Relaxed structures from a DFT study of the bcc Mo(110) / 12.5 H atoms per nm² / bcc Mo(110) junction

They can include metastable forms and reference structures, such as a clean host or a free molecule. Learned potentials proposed many of the starting structures, and made any amorphous part.

The stack (H7Mo79), relaxed in r2SCAN under constraints:
86
Lattice="7.7178 0 0 2.5726 7.2764 0 0 0 34" pbc="T T F"
Mo 3.859 0 6.5
Mo 1.286 0.91 6.5
Mo 6.431 1.819 6.5
Mo 3.859 2.729 6.5
Mo 1.286 3.638 6.5
Mo 6.431 4.548 6.5
Mo 3.859 5.457 6.5
Mo 9.004 6.367 6.5
Mo 0 0 8.728
Mo 5.145 0.91 8.728
Mo 2.573 1.819 8.728
Mo 7.718 2.729 8.728
Mo 5.145 3.638 8.728
Mo 2.573 4.548 8.728
Mo 7.718 5.457 8.728
Mo 5.145 6.367 8.728
Mo 3.858 0.001 10.965
Mo 1.286 0.91 10.952
Mo 6.43 1.82 10.956
Mo 3.859 2.728 10.958
Mo 9.003 3.639 10.965
Mo 6.431 4.549 10.956
Mo 3.857 5.458 10.955
Mo 9.003 6.368 10.951
Mo 7.715 0.009 13.184
Mo 5.145 0.901 13.188
Mo 2.578 1.823 13.203
Mo 7.721 2.728 13.184
Mo 5.147 3.635 13.178
Mo 2.563 4.548 13.184
Mo 7.715 5.451 13.197
Mo 5.142 6.371 13.179
Mo 1.278 0.913 15.406
Mo 6.449 1.781 15.409
Mo 3.846 2.716 15.419
Mo 1.29 3.63 15.426
Mo 6.44 4.56 15.402
Mo 3.83 5.489 15.378
Mo 9.009 6.365 15.415
Mo 6.424 7.271 15.427
H 4.752 4.2 16.346
H 5.303 2.478 16.736
H 6.513 4.128 17.289
Mo 7.796 5.453 17.648
Mo 5.085 6.436 17.615
Mo 7.697 0.005 17.675
Mo 5.151 0.862 17.687
Mo 2.511 1.783 17.677
Mo 7.738 2.688 17.69
Mo 2.566 4.563 17.673
H 3.801 3.076 18.001
H 4.392 4.799 18.302
H 6.371 5.846 18.776
H 5.564 3.05 18.929
Mo 1.277 0.894 19.944
Mo 3.847 2.711 19.949
Mo 1.289 3.627 19.937
Mo 3.862 0.025 19.963
Mo 6.45 1.779 19.961
Mo 6.454 4.492 20.014
Mo 3.839 5.484 19.974
Mo 9.017 6.351 19.952
Mo 5.153 0.892 22.186
Mo 2.577 1.809 22.168
Mo 7.731 2.702 22.191
Mo 5.14 3.621 22.196
Mo 2.574 4.53 22.189
Mo 7.717 5.432 22.172
Mo 5.148 6.358 22.192
Mo 2.576 7.257 22.185
Mo 1.291 0.889 24.413
Mo 6.436 1.799 24.413
Mo 3.864 2.709 24.413
Mo 1.291 3.618 24.413
Mo 6.436 4.528 24.413
Mo 3.864 5.437 24.413
Mo 9.009 6.347 24.413
Mo 6.436 7.256 24.413
Mo 5.15 0.889 26.641
Mo 2.577 1.799 26.641
Mo 7.723 2.709 26.641
Mo 5.15 3.618 26.641
Mo 2.577 4.528 26.641
Mo 7.723 5.437 26.641
Mo 5.15 6.347 26.641
Mo 2.577 7.256 26.641

The stack (H7Mo79), relaxed in r2SCAN under constraints:
86
Lattice="7.7178 0 0 2.5726 7.2764 0 0 0 34" pbc="T T F"
Mo 3.859 0 6.5
Mo 1.286 0.91 6.5
Mo 6.431 1.819 6.5
Mo 3.859 2.729 6.5
Mo 1.286 3.638 6.5
Mo 6.431 4.548 6.5
Mo 3.859 5.457 6.5
Mo 9.004 6.367 6.5
Mo 0 0 8.728
Mo 5.145 0.91 8.728
Mo 2.573 1.819 8.728
Mo 7.718 2.729 8.728
Mo 5.145 3.638 8.728
Mo 2.573 4.548 8.728
Mo 7.718 5.457 8.728
Mo 5.145 6.367 8.728
Mo 6.431 4.548 10.949
Mo 3.858 0 10.964
Mo 1.286 0.911 10.955
Mo 6.43 1.82 10.955
Mo 3.859 2.728 10.95
Mo 1.286 3.638 10.964
Mo 3.858 5.456 10.954
Mo 9.004 6.366 10.959
Mo 0.004 0.006 13.177
Mo 5.136 0.914 13.182
Mo 2.565 1.818 13.204
Mo 7.713 2.733 13.181
Mo 5.144 3.64 13.184
Mo 2.576 4.533 13.181
Mo 7.724 5.46 13.202
Mo 5.146 6.36 13.18
Mo 3.82 0.011 15.4
Mo 1.295 0.931 15.395
Mo 6.411 1.853 15.396
Mo 3.867 2.742 15.425
Mo 8.991 3.629 15.442
Mo 6.424 4.54 15.423
Mo 3.872 5.428 15.395
Mo 9.028 6.34 15.356
H 7.762 6.838 16.594
H 2.778 6.231 16.668
H 7 0.998 16.937
H 1.342 0.552 17.267
Mo 5.101 0.992 17.747
Mo 2.613 1.865 17.687
Mo 7.698 2.736 17.7
Mo 5.129 3.651 17.695
Mo 2.571 4.537 17.688
Mo 7.66 5.381 17.738
Mo 5.135 6.36 17.698
H 9.3 6.197 18.134
H 7.53 1.031 18.736
H 3.502 6.712 18.692
Mo 3.854 0.005 19.948
Mo 8.996 3.633 19.95
Mo 1.288 0.915 19.971
Mo 6.399 1.841 19.987
Mo 3.833 2.735 19.967
Mo 6.404 4.537 19.964
Mo 3.866 5.424 19.985
Mo 8.964 6.361 19.998
Mo 5.121 0.911 22.203
Mo 2.555 1.814 22.181
Mo 7.7 2.729 22.197
Mo 5.127 3.634 22.197
Mo 2.557 4.54 22.202
Mo 7.709 5.458 22.183
Mo 5.135 6.361 22.197
Mo 10.276 7.271 22.2
Mo 1.269 0.905 24.423
Mo 6.414 1.815 24.423
Mo 3.841 2.725 24.423
Mo 8.987 3.634 24.423
Mo 6.414 4.544 24.423
Mo 3.841 5.453 24.423
Mo 8.987 6.363 24.423
Mo 6.414 7.272 24.423
Mo 5.128 0.905 26.651
Mo 2.555 1.815 26.651
Mo 7.7 2.725 26.651
Mo 5.128 3.634 26.651
Mo 2.555 4.544 26.651
Mo 7.7 5.453 26.651
Mo 5.128 6.363 26.651
Mo 10.273 7.272 26.651

The stack (H7Mo79), relaxed in r2SCAN under constraints:
86
Lattice="7.7178 0 0 2.5726 7.2764 0 0 0 34" pbc="T T F"
Mo 3.859 0 6.5
Mo 1.286 0.91 6.5
Mo 6.431 1.819 6.5
Mo 3.859 2.729 6.5
Mo 1.286 3.638 6.5
Mo 6.431 4.548 6.5
Mo 3.859 5.457 6.5
Mo 9.004 6.367 6.5
Mo 0 0 8.728
Mo 5.145 0.91 8.728
Mo 2.573 1.819 8.728
Mo 7.718 2.729 8.728
Mo 5.145 3.638 8.728
Mo 2.573 4.548 8.728
Mo 7.718 5.457 8.728
Mo 5.145 6.367 8.728
Mo 6.432 4.548 10.95
Mo 1.288 0.911 10.959
Mo 6.432 1.819 10.955
Mo 3.859 2.728 10.95
Mo 1.287 3.639 10.964
Mo 3.859 5.459 10.957
Mo 9.006 6.367 10.956
Mo 6.431 7.275 10.965
Mo 0.001 0.003 13.182
Mo 5.142 0.911 13.179
Mo 2.57 1.817 13.203
Mo 7.715 2.737 13.183
Mo 5.143 3.637 13.186
Mo 2.576 4.54 13.181
Mo 7.723 5.461 13.199
Mo 5.152 6.364 13.185
Mo 3.862 0.004 15.433
Mo 1.305 0.933 15.4
Mo 6.416 1.84 15.391
Mo 3.871 2.722 15.413
Mo 1.291 3.632 15.419
Mo 6.422 4.543 15.415
Mo 3.879 5.443 15.397
Mo 8.988 6.357 15.38
H 3.559 6.804 16.669
H 7.037 0.998 16.928
H 9.368 6.133 17.206
Mo 2.626 4.489 17.635
Mo 7.646 5.444 17.647
Mo 5.133 0.92 17.683
Mo 2.616 1.852 17.68
Mo 7.694 2.741 17.67
Mo 5.146 3.631 17.68
Mo 5.152 6.348 17.684
H 0.911 1.151 18.071
H 6.688 0.438 18.721
H 3.398 6.612 18.661
H 9.027 4.997 18.818
Mo 3.859 2.712 19.949
Mo 6.412 7.26 19.938
Mo 1.288 0.887 19.959
Mo 6.401 1.829 19.978
Mo 1.277 3.576 19.99
Mo 6.411 4.537 19.955
Mo 3.883 5.406 19.982
Mo 8.974 6.381 20.034
Mo 5.123 0.896 22.203
Mo 2.558 1.79 22.179
Mo 7.703 2.709 22.199
Mo 5.137 3.612 22.194
Mo 2.565 4.519 22.202
Mo 7.707 5.439 22.187
Mo 5.135 6.344 22.198
Mo 2.567 7.259 22.205
Mo 1.275 0.887 24.424
Mo 6.42 1.797 24.424
Mo 3.847 2.706 24.424
Mo 8.992 3.616 24.424
Mo 6.42 4.525 24.424
Mo 3.847 5.435 24.424
Mo 8.992 6.345 24.424
Mo 6.42 7.254 24.424
Mo 5.134 0.887 26.652
Mo 2.561 1.797 26.652
Mo 7.706 2.706 26.652
Mo 5.134 3.616 26.652
Mo 2.561 4.525 26.652
Mo 7.706 5.435 26.652
Mo 5.134 6.345 26.652
Mo 10.279 7.254 26.652

The stack (H7Mo79), relaxed in r2SCAN under constraints:
86
Lattice="7.7178 0 0 2.5726 7.2764 0 0 0 34" pbc="T T F"
Mo 3.859 0 6.5
Mo 1.286 0.91 6.5
Mo 6.431 1.819 6.5
Mo 3.859 2.729 6.5
Mo 1.286 3.638 6.5
Mo 6.431 4.548 6.5
Mo 3.859 5.457 6.5
Mo 9.004 6.367 6.5
Mo 0 0 8.728
Mo 5.145 0.91 8.728
Mo 2.573 1.819 8.728
Mo 7.718 2.729 8.728
Mo 5.145 3.638 8.728
Mo 2.573 4.548 8.728
Mo 7.718 5.457 8.728
Mo 5.145 6.367 8.728
Mo 3.859 0.001 10.949
Mo 1.285 0.909 10.957
Mo 6.432 1.82 10.959
Mo 3.858 2.728 10.964
Mo 1.287 3.639 10.958
Mo 6.433 4.55 10.956
Mo 3.859 5.458 10.951
Mo 9.005 6.368 10.964
Mo 5.154 0.91 13.202
Mo 2.576 1.812 13.174
Mo 7.717 2.729 13.183
Mo 5.146 3.642 13.177
Mo 2.566 4.547 13.197
Mo 7.716 5.468 13.183
Mo 5.142 6.369 13.188
Mo 2.572 7.27 13.188
Mo 1.303 0.885 15.395
Mo 6.436 1.809 15.409
Mo 3.845 2.745 15.372
Mo 1.299 3.664 15.396
Mo 6.418 4.573 15.394
Mo 3.863 5.456 15.424
Mo 9.007 6.354 15.424
Mo 6.425 7.261 15.414
H 0.988 2.262 16.654
H 6.901 3.356 16.707
H 4.172 2.248 17.121
H 6.794 1.533 17.308
Mo 5.131 0.791 17.713
Mo 2.511 1.773 17.716
Mo 5.17 3.692 17.704
Mo 2.594 4.573 17.688
Mo 7.703 5.471 17.683
Mo 5.148 6.351 17.687
Mo 2.594 7.215 17.693
H 8.645 3.813 18.047
H 0.683 1.745 18.474
H 6.751 3.184 18.703
Mo 3.848 2.701 19.947
Mo 3.856 5.431 19.948
Mo 1.295 0.861 19.987
Mo 6.412 1.767 19.977
Mo 1.292 3.624 19.971
Mo 6.419 4.54 19.972
Mo 9 6.336 19.951
Mo 6.416 7.249 19.959
Mo 5.144 0.88 22.169
Mo 2.569 1.788 22.192
Mo 7.712 2.699 22.189
Mo 5.135 3.611 22.186
Mo 2.56 4.513 22.168
Mo 7.71 5.433 22.189
Mo 5.141 6.334 22.184
Mo 2.569 7.239 22.19
Mo 1.281 0.88 24.411
Mo 6.426 1.79 24.411
Mo 3.853 2.699 24.411
Mo 1.281 3.609 24.411
Mo 6.426 4.518 24.411
Mo 3.853 5.428 24.411
Mo 8.998 6.337 24.411
Mo 6.426 7.247 24.411
Mo 5.14 0.88 26.639
Mo 2.567 1.79 26.639
Mo 7.712 2.699 26.639
Mo 5.14 3.609 26.639
Mo 2.567 4.518 26.639
Mo 7.712 5.428 26.639
Mo 5.14 6.337 26.639
Mo 2.567 7.247 26.639

The stack (H7Mo79), relaxed in r2SCAN under constraints:
86
Lattice="7.7178 0 0 2.5726 7.2764 0 0 0 34" pbc="T T F"
Mo 3.859 0 6.5
Mo 1.286 0.91 6.5
Mo 6.431 1.819 6.5
Mo 3.859 2.729 6.5
Mo 1.286 3.638 6.5
Mo 6.431 4.548 6.5
Mo 3.859 5.457 6.5
Mo 9.004 6.367 6.5
Mo 0 0 8.728
Mo 5.145 0.91 8.728
Mo 2.573 1.819 8.728
Mo 7.718 2.729 8.728
Mo 5.145 3.638 8.728
Mo 2.573 4.548 8.728
Mo 7.718 5.457 8.728
Mo 5.145 6.367 8.728
Mo 3.86 5.459 10.948
Mo 3.859 -0.001 10.96
Mo 1.283 0.911 10.964
Mo 6.432 1.818 10.958
Mo 3.857 2.727 10.954
Mo 1.287 3.639 10.95
Mo 6.432 4.548 10.965
Mo 9.003 6.369 10.957
Mo 5.144 0.913 13.185
Mo 2.568 1.821 13.182
Mo 7.712 2.722 13.204
Mo 5.139 3.641 13.174
Mo 2.576 4.555 13.181
Mo 7.722 5.452 13.185
Mo 5.145 6.377 13.201
Mo 2.58 7.271 13.185
Mo 3.837 0.001 15.404
Mo 1.289 0.898 15.432
Mo 6.45 1.82 15.397
Mo 3.853 2.747 15.393
Mo 1.343 3.629 15.391
Mo 6.377 4.564 15.395
Mo 3.854 5.457 15.42
Mo 9.015 6.359 15.403
H 7.7 4.096 16.571
H 7.842 7.109 16.687
H 4.468 1.894 16.92
H 6.512 1.38 17.318
Mo 2.574 1.848 17.683
Mo 7.773 2.687 17.737
Mo 5.143 3.661 17.691
Mo 2.594 4.545 17.695
Mo 7.749 5.494 17.737
Mo 5.104 6.338 17.684
Mo 2.618 7.24 17.696
H 3.762 0.434 18.077
H 5.077 2.024 18.721
H 8.097 7.215 18.663
Mo 6.462 4.55 19.942
Mo 1.315 0.905 19.952
Mo 6.486 1.82 19.988
Mo 3.878 2.751 19.977
Mo 1.315 3.639 19.956
Mo 3.886 5.454 19.954
Mo 9.061 6.341 19.985
Mo 6.449 7.27 19.959
Mo 5.176 0.905 22.193
Mo 2.603 1.818 22.188
Mo 7.748 2.721 22.173
Mo 5.176 3.643 22.192
Mo 2.607 4.542 22.186
Mo 7.752 5.453 22.191
Mo 5.182 6.369 22.172
Mo 2.616 7.27 22.194
Mo 1.321 0.907 24.414
Mo 6.466 1.816 24.414
Mo 3.893 2.726 24.414
Mo 1.321 3.635 24.414
Mo 6.466 4.545 24.414
Mo 3.893 5.454 24.414
Mo 9.039 6.364 24.414
Mo 6.466 7.273 24.414
Mo 5.18 0.907 26.642
Mo 2.607 1.816 26.642
Mo 7.752 2.726 26.642
Mo 5.18 3.635 26.642
Mo 2.607 4.545 26.642
Mo 7.752 5.454 26.642
Mo 5.18 6.364 26.642
Mo 2.607 7.273 26.642

The stack (H7Mo79), relaxed in r2SCAN under constraints:
86
Lattice="7.7178 0 0 2.5726 7.2764 0 0 0 34" pbc="T T F"
Mo 3.859 0 6.5
Mo 1.286 0.91 6.5
Mo 6.431 1.819 6.5
Mo 3.859 2.729 6.5
Mo 1.286 3.638 6.5
Mo 6.431 4.548 6.5
Mo 3.859 5.457 6.5
Mo 9.004 6.367 6.5
Mo 0 0 8.728
Mo 5.145 0.91 8.728
Mo 2.573 1.819 8.728
Mo 7.718 2.729 8.728
Mo 5.145 3.638 8.728
Mo 2.573 4.548 8.728
Mo 7.718 5.457 8.728
Mo 5.145 6.367 8.728
Mo 3.862 0.001 10.963
Mo 1.283 0.915 10.957
Mo 6.433 1.819 10.957
Mo 3.856 2.729 10.951
Mo 1.29 3.634 10.965
Mo 6.432 4.547 10.95
Mo 3.857 5.454 10.95
Mo 9.009 6.37 10.953
Mo 5.099 6.377 13.147
Mo 7.714 0.004 13.19
Mo 5.14 0.922 13.19
Mo 2.571 1.821 13.213
Mo 7.712 2.73 13.192
Mo 5.144 3.624 13.19
Mo 2.581 4.539 13.189
Mo 7.775 5.451 13.175
H 6.424 5.918 14.325
Mo 1.308 0.919 15.408
Mo 6.42 1.837 15.413
Mo 3.853 2.74 15.437
Mo 1.29 3.643 15.447
Mo 3.866 5.436 15.415
Mo 9.009 6.353 15.434
Mo 3.854 0.063 15.486
Mo 6.424 4.489 15.476
H 7.614 1.111 16.671
H 2.919 6.311 16.734
H 8.887 6.802 17.317
Mo 5.115 0.94 17.71
Mo 2.589 1.845 17.7
Mo 7.697 2.744 17.699
Mo 5.12 3.639 17.701
Mo 2.561 4.525 17.69
Mo 7.653 5.429 17.7
Mo 5.151 6.338 17.69
H 1.338 0.491 18.05
H 7.035 0.969 18.486
H 2.676 6.193 18.699
Mo 3.835 2.734 19.949
Mo 8.974 3.636 19.936
Mo 6.406 7.274 19.943
Mo 1.273 0.921 19.964
Mo 6.393 1.846 19.979
Mo 6.403 4.544 19.952
Mo 3.84 5.44 19.966
Mo 8.949 6.36 19.972
Mo 7.689 0.002 22.183
Mo 5.109 0.916 22.187
Mo 2.537 1.814 22.163
Mo 7.687 2.733 22.187
Mo 5.114 3.643 22.183
Mo 2.545 4.543 22.183
Mo 7.692 5.463 22.165
Mo 5.12 6.363 22.184
Mo 3.831 0.001 24.408
Mo 1.258 0.911 24.408
Mo 6.403 1.82 24.408
Mo 3.831 2.73 24.408
Mo 8.976 3.639 24.408
Mo 6.403 4.549 24.408
Mo 3.831 5.458 24.408
Mo 8.976 6.368 24.408
Mo 7.69 0.001 26.636
Mo 5.117 0.911 26.636
Mo 2.544 1.82 26.636
Mo 7.69 2.73 26.636
Mo 5.117 3.639 26.636
Mo 2.544 4.549 26.636
Mo 7.69 5.458 26.636
Mo 5.117 6.368 26.636

The stack (H7Mo79), relaxed in r2SCAN under constraints:
86
Lattice="7.7178 0 0 2.5726 7.2764 0 0 0 34" pbc="T T F"
Mo 3.859 0 6.5
Mo 1.286 0.91 6.5
Mo 6.431 1.819 6.5
Mo 3.859 2.729 6.5
Mo 1.286 3.638 6.5
Mo 6.431 4.548 6.5
Mo 3.859 5.457 6.5
Mo 9.004 6.367 6.5
Mo 0 0 8.728
Mo 5.145 0.91 8.728
Mo 2.573 1.819 8.728
Mo 7.718 2.729 8.728
Mo 5.145 3.638 8.728
Mo 2.573 4.548 8.728
Mo 7.718 5.457 8.728
Mo 5.145 6.367 8.728
Mo 9.004 6.368 10.948
Mo 3.857 0.001 10.966
Mo 1.288 0.91 10.951
Mo 6.432 1.819 10.957
Mo 3.859 2.729 10.958
Mo 1.287 3.638 10.963
Mo 6.43 4.548 10.96
Mo 3.86 5.456 10.957
Mo 5.144 0.908 13.18
Mo 2.577 1.827 13.206
Mo 7.726 2.723 13.185
Mo 5.144 3.636 13.187
Mo 2.569 4.549 13.179
Mo 7.711 5.451 13.194
Mo 5.144 6.374 13.187
Mo 2.577 7.276 13.178
Mo 3.843 0.01 15.433
Mo 1.277 0.907 15.423
Mo 6.445 1.802 15.387
Mo 3.84 2.722 15.402
Mo 8.999 3.637 15.433
Mo 6.462 4.56 15.393
Mo 3.849 5.475 15.401
Mo 9.016 6.35 15.356
H 5.05 4.732 16.652
H 5.786 2.659 16.9
H 8.651 6.874 17.079
H 3.77 3.143 17.303
Mo 0.044 0.013 17.713
Mo 5.089 0.966 17.716
Mo 2.51 1.801 17.69
Mo 7.716 2.706 17.684
Mo 2.545 4.558 17.695
Mo 7.716 5.437 17.719
Mo 5.13 6.386 17.694
H 6.473 4.129 18.087
H 4.42 4.631 18.45
H 5.233 2.599 18.738
Mo 3.83 0 19.945
Mo 8.983 3.634 19.95
Mo 1.268 0.914 19.962
Mo 6.421 1.803 19.983
Mo 3.8 2.734 19.984
Mo 6.418 4.563 19.988
Mo 3.823 5.483 19.984
Mo 8.986 6.379 19.961
Mo 7.692 0.007 22.189
Mo 5.118 0.911 22.193
Mo 2.549 1.828 22.177
Mo 7.698 2.731 22.196
Mo 5.119 3.644 22.196
Mo 2.54 4.559 22.194
Mo 7.686 5.455 22.174
Mo 5.118 6.376 22.198
Mo 3.834 0.005 24.418
Mo 1.261 0.915 24.418
Mo 6.407 1.824 24.418
Mo 3.834 2.734 24.418
Mo 8.979 3.643 24.418
Mo 6.407 4.553 24.418
Mo 3.834 5.463 24.418
Mo 8.979 6.372 24.418
Mo 7.693 0.005 26.646
Mo 5.12 0.915 26.646
Mo 2.548 1.824 26.646
Mo 7.693 2.734 26.646
Mo 5.12 3.643 26.646
Mo 2.548 4.553 26.646
Mo 7.693 5.463 26.646
Mo 5.12 6.372 26.646

The stack (H7Mo79), relaxed in r2SCAN under constraints:
86
Lattice="7.7178 0 0 2.5726 7.2764 0 0 0 34" pbc="T T F"
Mo 3.859 0 6.5
Mo 1.286 0.91 6.5
Mo 6.431 1.819 6.5
Mo 3.859 2.729 6.5
Mo 1.286 3.638 6.5
Mo 6.431 4.548 6.5
Mo 3.859 5.457 6.5
Mo 9.004 6.367 6.5
Mo 0 0 8.728
Mo 5.145 0.91 8.728
Mo 2.573 1.819 8.728
Mo 7.718 2.729 8.728
Mo 5.145 3.638 8.728
Mo 2.573 4.548 8.728
Mo 7.718 5.457 8.728
Mo 5.145 6.367 8.728
Mo 9.004 6.364 10.949
Mo 1.29 0.907 10.95
Mo 6.432 1.82 10.954
Mo 3.861 2.728 10.954
Mo 1.289 3.637 10.961
Mo 6.433 4.546 10.957
Mo 3.859 5.456 10.956
Mo 6.43 7.274 10.962
Mo 5.149 0.899 13.178
Mo 2.586 1.825 13.197
Mo 7.73 2.72 13.18
Mo 5.141 3.641 13.181
Mo 2.571 4.545 13.181
Mo 7.712 5.445 13.195
Mo 5.147 6.368 13.185
Mo 2.574 7.27 13.176
Mo 3.871 0.001 15.439
Mo 1.342 0.915 15.408
Mo 6.405 1.845 15.369
Mo 3.845 2.716 15.403
Mo 1.283 3.631 15.432
Mo 6.463 4.558 15.398
Mo 3.858 5.464 15.401
Mo 8.976 6.311 15.405
H 7.398 0.443 16.024
H 5.033 4.698 16.648
H 5.846 2.63 16.95
H 3.789 3.118 17.312
Mo 5.132 0.882 17.694
Mo 2.532 1.777 17.693
Mo 7.736 2.71 17.694
Mo 2.556 4.549 17.695
Mo 7.757 5.476 17.697
Mo 5.142 6.368 17.691
Mo 2.585 7.249 17.765
H 6.498 4.136 18.065
H 4.453 4.603 18.467
H 5.256 2.546 18.733
Mo 1.28 3.619 19.944
Mo 6.42 7.255 19.938
Mo 1.28 0.895 19.961
Mo 6.43 1.786 19.985
Mo 3.821 2.709 19.979
Mo 6.435 4.547 19.972
Mo 3.839 5.467 19.984
Mo 8.999 6.356 19.959
Mo 5.134 0.893 22.19
Mo 2.565 1.813 22.171
Mo 7.711 2.715 22.192
Mo 5.133 3.629 22.191
Mo 2.554 4.541 22.193
Mo 7.698 5.439 22.17
Mo 5.132 6.36 22.194
Mo 10.278 7.268 22.188
Mo 1.273 0.901 24.414
Mo 6.418 1.81 24.414
Mo 3.846 2.72 24.414
Mo 8.991 3.629 24.414
Mo 6.418 4.539 24.414
Mo 3.846 5.449 24.414
Mo 8.991 6.358 24.414
Mo 6.418 7.268 24.414
Mo 5.132 0.901 26.642
Mo 2.559 1.81 26.642
Mo 7.705 2.72 26.642
Mo 5.132 3.629 26.642
Mo 2.559 4.539 26.642
Mo 7.705 5.449 26.642
Mo 5.132 6.358 26.642
Mo 10.277 7.268 26.642

The stack (H7Mo80), relaxed in r2SCAN under constraints:
87
Lattice="7.7178 0 0 2.5726 7.2764 0 0 0 34" pbc="T T F"
Mo 3.859 0 6.5
Mo 1.286 0.91 6.5
Mo 6.431 1.819 6.5
Mo 3.859 2.729 6.5
Mo 1.286 3.638 6.5
Mo 6.431 4.548 6.5
Mo 3.859 5.457 6.5
Mo 9.004 6.367 6.5
Mo 0 0 8.728
Mo 5.145 0.91 8.728
Mo 2.573 1.819 8.728
Mo 7.718 2.729 8.728
Mo 5.145 3.638 8.728
Mo 2.573 4.548 8.728
Mo 7.718 5.457 8.728
Mo 5.145 6.367 8.728
Mo 3.858 0.001 10.957
Mo 1.284 0.909 10.958
Mo 6.433 1.82 10.958
Mo 3.86 2.728 10.957
Mo 9.004 3.64 10.957
Mo 6.433 4.548 10.958
Mo 3.858 5.457 10.958
Mo 9.004 6.365 10.957
Mo 5.15 0.904 13.18
Mo 2.568 1.825 13.18
Mo 7.721 2.734 13.186
Mo 5.142 3.641 13.185
Mo 2.571 4.55 13.188
Mo 7.719 5.455 13.188
Mo 5.149 6.364 13.185
Mo 2.57 7.271 13.186
Mo 3.868 0.003 15.369
Mo 1.284 0.922 15.371
Mo 6.434 1.806 15.371
Mo 3.85 2.724 15.37
Mo 8.997 3.687 15.437
Mo 6.447 4.543 15.406
Mo 3.843 5.461 15.405
Mo 9.009 6.319 15.435
H 6.403 0.459 16.669
H 3.842 1.362 16.665
H 1.286 2.267 16.67
H 6.372 3.149 16.664
H 3.845 4.077 16.661
H 6.415 5.926 16.661
H 3.888 6.854 16.664
Mo 7.709 2.752 17.92
Mo 2.52 4.576 17.892
Mo 7.753 5.444 17.888
Mo 10.279 7.268 17.921
Mo 5.127 0.909 17.955
Mo 2.57 1.836 17.957
Mo 5.127 3.652 17.954
Mo 5.144 6.37 17.954
Mo 3.854 0.003 20.146
Mo 1.274 0.922 20.142
Mo 6.425 1.823 20.142
Mo 3.845 2.743 20.147
Mo 8.994 3.649 20.139
Mo 6.428 4.556 20.14
Mo 3.844 5.466 20.14
Mo 8.995 6.373 20.138
Mo 7.708 0.008 22.368
Mo 5.136 0.919 22.369
Mo 2.563 1.827 22.369
Mo 7.709 2.738 22.368
Mo 5.137 3.649 22.368
Mo 2.561 4.557 22.37
Mo 7.71 5.465 22.37
Mo 5.135 6.374 22.368
Mo 3.85 0.009 24.598
Mo 1.277 0.918 24.598
Mo 6.422 1.828 24.598
Mo 3.85 2.737 24.598
Mo 8.995 3.647 24.598
Mo 6.422 4.556 24.598
Mo 3.85 5.466 24.598
Mo 8.995 6.375 24.598
Mo 7.709 0.009 26.826
Mo 5.136 0.918 26.826
Mo 2.564 1.828 26.826
Mo 7.709 2.737 26.826
Mo 5.136 3.647 26.826
Mo 2.564 4.556 26.826
Mo 7.709 5.466 26.826
Mo 5.136 6.375 26.826

The stack (H7Mo80), relaxed in r2SCAN under constraints:
87
Lattice="7.7178 0 0 2.5726 7.2764 0 0 0 34" pbc="T T F"
Mo 3.859 0 6.5
Mo 1.286 0.91 6.5
Mo 6.431 1.819 6.5
Mo 3.859 2.729 6.5
Mo 1.286 3.638 6.5
Mo 6.431 4.548 6.5
Mo 3.859 5.457 6.5
Mo 9.004 6.367 6.5
Mo 0 0 8.728
Mo 5.145 0.91 8.728
Mo 2.573 1.819 8.728
Mo 7.718 2.729 8.728
Mo 5.145 3.638 8.728
Mo 2.573 4.548 8.728
Mo 7.718 5.457 8.728
Mo 5.145 6.367 8.728
Mo 3.851 0.001 10.956
Mo 1.292 0.912 10.955
Mo 6.426 1.822 10.955
Mo 3.862 2.725 10.959
Mo 1.287 3.64 10.955
Mo 6.429 4.548 10.958
Mo 3.859 5.457 10.955
Mo 9.006 6.367 10.957
Mo 5.146 0.909 13.183
Mo 2.576 1.822 13.203
Mo 7.722 2.728 13.172
Mo 5.126 3.655 13.183
Mo 2.588 4.548 13.184
Mo 7.705 5.464 13.17
Mo 5.144 6.373 13.193
Mo 2.582 7.273 13.169
Mo 6.391 1.877 15.329
Mo 8.941 3.64 15.341
Mo 9.017 6.376 15.34
Mo 3.831 0.009 15.446
Mo 1.343 0.86 15.445
Mo 6.389 4.587 15.403
Mo 3.905 2.667 15.464
Mo 3.909 5.458 15.461
H 2.859 4.067 16.14
H 7.364 0.503 16.205
H 1.375 2.292 16.649
H 7.713 6.762 16.65
H 7.659 3.991 16.676
H 9.422 5.78 17.112
H 6.195 2.24 17.159
Mo 5.172 6.314 17.826
Mo 5.156 0.88 17.903
Mo 2.67 1.709 17.891
Mo 5.162 3.645 17.855
Mo 7.724 5.388 17.922
Mo 2.678 7.178 17.944
Mo 7.829 2.636 17.99
Mo 2.679 4.43 17.972
Mo 1.357 0.831 20.143
Mo 6.482 1.745 20.141
Mo 3.933 2.648 20.134
Mo 1.348 3.562 20.146
Mo 6.479 4.477 20.116
Mo 3.921 5.386 20.134
Mo 9.061 6.3 20.148
Mo 6.487 7.199 20.117
Mo 5.205 0.837 22.363
Mo 2.637 1.744 22.358
Mo 7.778 2.655 22.361
Mo 5.203 3.569 22.36
Mo 2.638 4.473 22.362
Mo 7.775 5.384 22.359
Mo 5.211 6.295 22.36
Mo 2.635 7.202 22.361
Mo 1.349 0.835 24.59
Mo 6.494 1.744 24.59
Mo 3.921 2.654 24.59
Mo 1.349 3.563 24.59
Mo 6.494 4.473 24.59
Mo 3.921 5.382 24.59
Mo 9.067 6.292 24.59
Mo 6.494 7.202 24.59
Mo 5.208 0.835 26.818
Mo 2.635 1.744 26.818
Mo 7.78 2.654 26.818
Mo 5.208 3.563 26.818
Mo 2.635 4.473 26.818
Mo 7.78 5.382 26.818
Mo 5.208 6.292 26.818
Mo 2.635 7.202 26.818
